Relaxed surfaces of Sc2SbS (Pnma)

Miller indices refer to the conventional cell with roughly a = 6.7 Å, b = 4.0 Å, c = 13.2 Å. A slab's termination, or an adsorbate's site, needn't be the most stable one. Unless it was free, the lattice is the bulk crystal's, which may come from another functional.

A (111) slab with N added as an adsorbate (1 N, 12 S, 12 Sb and 24 Sc atoms), relaxed in RPBE with the first 37 atoms held:
49
Lattice="7.8864 0 0 2.0747 13.785 0 0 0 27.21" pbc="T T F"
Sc 1.485 5.178 6.733
Sb 6.928 6.296 7.346
S 3.168 6.707 7.538
Sc 4.539 4.477 8.085
S 5.983 2.4 8.254
Sb 2.032 2.867 8.261
Sc 7.805 0.835 9.227
Sc 1.176 7.463 9.18
Sc 5.008 7.615 9.191
Sc 4.089 0.939 9.32
Sc 7.442 4.228 9.54
Sb 4.1 12.6 9.485
S 7.982 13.005 9.763
Sc 9.55 11.101 10.21
S 3.022 8.824 10.351
Sb 7.115 9.292 10.419
Sb 4.947 5.258 10.875
S 1.054 5.737 10.998
Sc 2.459 3.596 11.295
Sc 4.631 10.405 11.54
S 3.999 1.642 11.735
Sb 7.799 2.169 11.753
Sc 2.925 6.951 12.324
Sc 7.946 13.734 12.34
Sc 2.015 0.051 12.37
Sc 7.036 6.834 12.386
Sb 2.162 11.616 12.957
S 5.963 12.143 12.975
Sc 5.33 3.38 13.17
Sc 7.503 10.189 13.415
S 8.907 8.048 13.712
Sb 5.014 8.527 13.835
Sb 2.846 4.493 14.291
S 6.939 4.961 14.359
Sc 0.411 2.684 14.5
S 1.979 0.78 14.947
Sb 5.861 1.185 15.225
Sc 2.548 9.535 15.266
Sc 5.886 12.815 15.411
Sc 2.141 12.938 15.517
Sc 4.923 6.251 15.581
Sc 8.788 6.341 15.567
Sb 7.962 10.896 16.297
S 3.958 11.417 16.499
S 6.836 6.979 17.087
Sc 5.413 9.34 17.338
Sb 2.915 7.476 17.391
Sc 8.155 8.733 18.405
N 6.512 9.477 18.875

A (111) slab with N added as an adsorbate (1 N, 12 S, 12 Sb and 24 Sc atoms), relaxed in RPBE with the first 37 atoms held:
49
Lattice="7.8864 0 0 2.0747 13.785 0 0 0 27.21" pbc="T T F"
Sc 1.485 5.178 6.733
Sb 6.928 6.296 7.346
S 3.168 6.707 7.538
Sc 4.539 4.477 8.085
S 5.983 2.4 8.254
Sb 2.032 2.867 8.261
Sc 7.805 0.835 9.227
Sc 1.176 7.463 9.18
Sc 5.008 7.615 9.191
Sc 4.089 0.939 9.32
Sc 7.442 4.228 9.54
Sb 4.1 12.6 9.485
S 7.982 13.005 9.763
Sc 9.55 11.101 10.21
S 3.022 8.824 10.351
Sb 7.115 9.292 10.419
Sb 4.947 5.258 10.875
S 1.054 5.737 10.998
Sc 2.459 3.596 11.295
Sc 4.631 10.405 11.54
S 3.999 1.642 11.735
Sb 7.799 2.169 11.753
Sc 2.925 6.951 12.324
Sc 7.946 13.734 12.34
Sc 2.015 0.051 12.37
Sc 7.036 6.834 12.386
Sb 2.162 11.616 12.957
S 5.963 12.143 12.975
Sc 5.33 3.38 13.17
Sc 7.503 10.189 13.415
S 8.907 8.048 13.712
Sb 5.014 8.527 13.835
Sb 2.846 4.493 14.291
S 6.939 4.961 14.359
Sc 0.411 2.684 14.5
S 1.979 0.78 14.947
Sb 5.861 1.185 15.225
Sc 2.52 9.525 15.237
Sc 5.872 12.854 15.38
Sc 4.921 6.209 15.526
Sc 8.805 6.313 15.537
Sc 2.174 12.962 15.492
Sb 7.989 10.972 16.334
S 3.979 11.392 16.455
Sc 5.511 9.348 16.915
S 6.83 6.961 17.124
Sb 3.012 7.457 17.395
Sc 8.345 8.636 18.14
N 6.949 9.961 18.124

A (111) slab with N added as an adsorbate (1 N, 12 S, 12 Sb and 24 Sc atoms), relaxed in RPBE with the first 37 atoms held:
49
Lattice="7.8864 0 0 2.0747 13.785 0 0 0 27.21" pbc="T T F"
Sc 1.485 5.178 6.733
Sb 6.928 6.296 7.346
S 3.168 6.707 7.538
Sc 4.539 4.477 8.085
S 5.983 2.4 8.254
Sb 2.032 2.867 8.261
Sc 7.805 0.835 9.227
Sc 1.176 7.463 9.18
Sc 5.008 7.615 9.191
Sc 4.089 0.939 9.32
Sc 7.442 4.228 9.54
Sb 4.1 12.6 9.485
S 7.982 13.005 9.763
Sc 9.55 11.101 10.21
S 3.022 8.824 10.351
Sb 7.115 9.292 10.419
Sb 4.947 5.258 10.875
S 1.054 5.737 10.998
Sc 2.459 3.596 11.295
Sc 4.631 10.405 11.54
S 3.999 1.642 11.735
Sb 7.799 2.169 11.753
Sc 2.925 6.951 12.324
Sc 7.946 13.734 12.34
Sc 2.015 0.051 12.37
Sc 7.036 6.834 12.386
Sb 2.162 11.616 12.957
S 5.963 12.143 12.975
Sc 5.33 3.38 13.17
Sc 7.503 10.189 13.415
S 8.907 8.048 13.712
Sb 5.014 8.527 13.835
Sb 2.846 4.493 14.291
S 6.939 4.961 14.359
Sc 0.411 2.684 14.5
S 1.979 0.78 14.947
Sb 5.861 1.185 15.225
Sc 2.468 9.542 15.252
Sc 5.893 12.855 15.4
Sc 1.024 6.144 15.501
Sc 2.112 12.954 15.492
Sc 5.492 6.193 16.334
Sb 7.948 10.949 16.41
S 3.919 11.467 16.486
Sc 5.487 9.48 16.591
N 6.271 7.773 17.221
Sb 2.85 7.558 17.399
S 7.564 5.103 17.569
Sc 7.909 7.415 18.193

A (111) slab (12 S, 12 Sb and 24 Sc atoms), relaxed in RPBE with the first 37 atoms held:
48
Lattice="7.8864 0 0 2.0747 13.785 0 0 0 27.21" pbc="T T F"
Sc 1.485 5.178 6.733
Sb 6.928 6.296 7.346
S 3.168 6.707 7.538
Sc 4.539 4.477 8.085
S 5.983 2.4 8.254
Sb 2.032 2.867 8.261
Sc 7.805 0.835 9.227
Sc 1.176 7.463 9.18
Sc 5.008 7.615 9.191
Sc 4.089 0.939 9.32
Sc 7.442 4.228 9.54
Sb 4.1 12.6 9.485
S 7.982 13.005 9.763
Sc 9.55 11.101 10.21
S 3.022 8.824 10.351
Sb 7.115 9.292 10.419
Sb 4.947 5.258 10.875
S 1.054 5.737 10.998
Sc 2.459 3.596 11.295
Sc 4.631 10.405 11.54
S 3.999 1.642 11.735
Sb 7.799 2.169 11.753
Sc 2.925 6.951 12.324
Sc 7.946 13.734 12.34
Sc 2.015 0.051 12.37
Sc 7.036 6.834 12.386
Sb 2.162 11.616 12.957
S 5.963 12.143 12.975
Sc 5.33 3.38 13.17
Sc 7.503 10.189 13.415
S 8.907 8.048 13.712
Sb 5.014 8.527 13.835
Sb 2.846 4.493 14.291
S 6.939 4.961 14.359
Sc 0.411 2.684 14.5
S 1.979 0.78 14.947
Sb 5.861 1.185 15.225
Sc 2.519 9.556 15.172
Sc 5.869 12.844 15.39
Sc 4.952 6.169 15.52
Sc 8.784 6.323 15.532
Sc 2.158 12.95 15.484
Sb 7.929 10.921 16.451
S 3.979 11.384 16.457
Sc 5.422 9.307 16.625
S 6.792 7.077 17.171
Sb 3.034 7.489 17.367
Sc 8.477 8.607 17.973
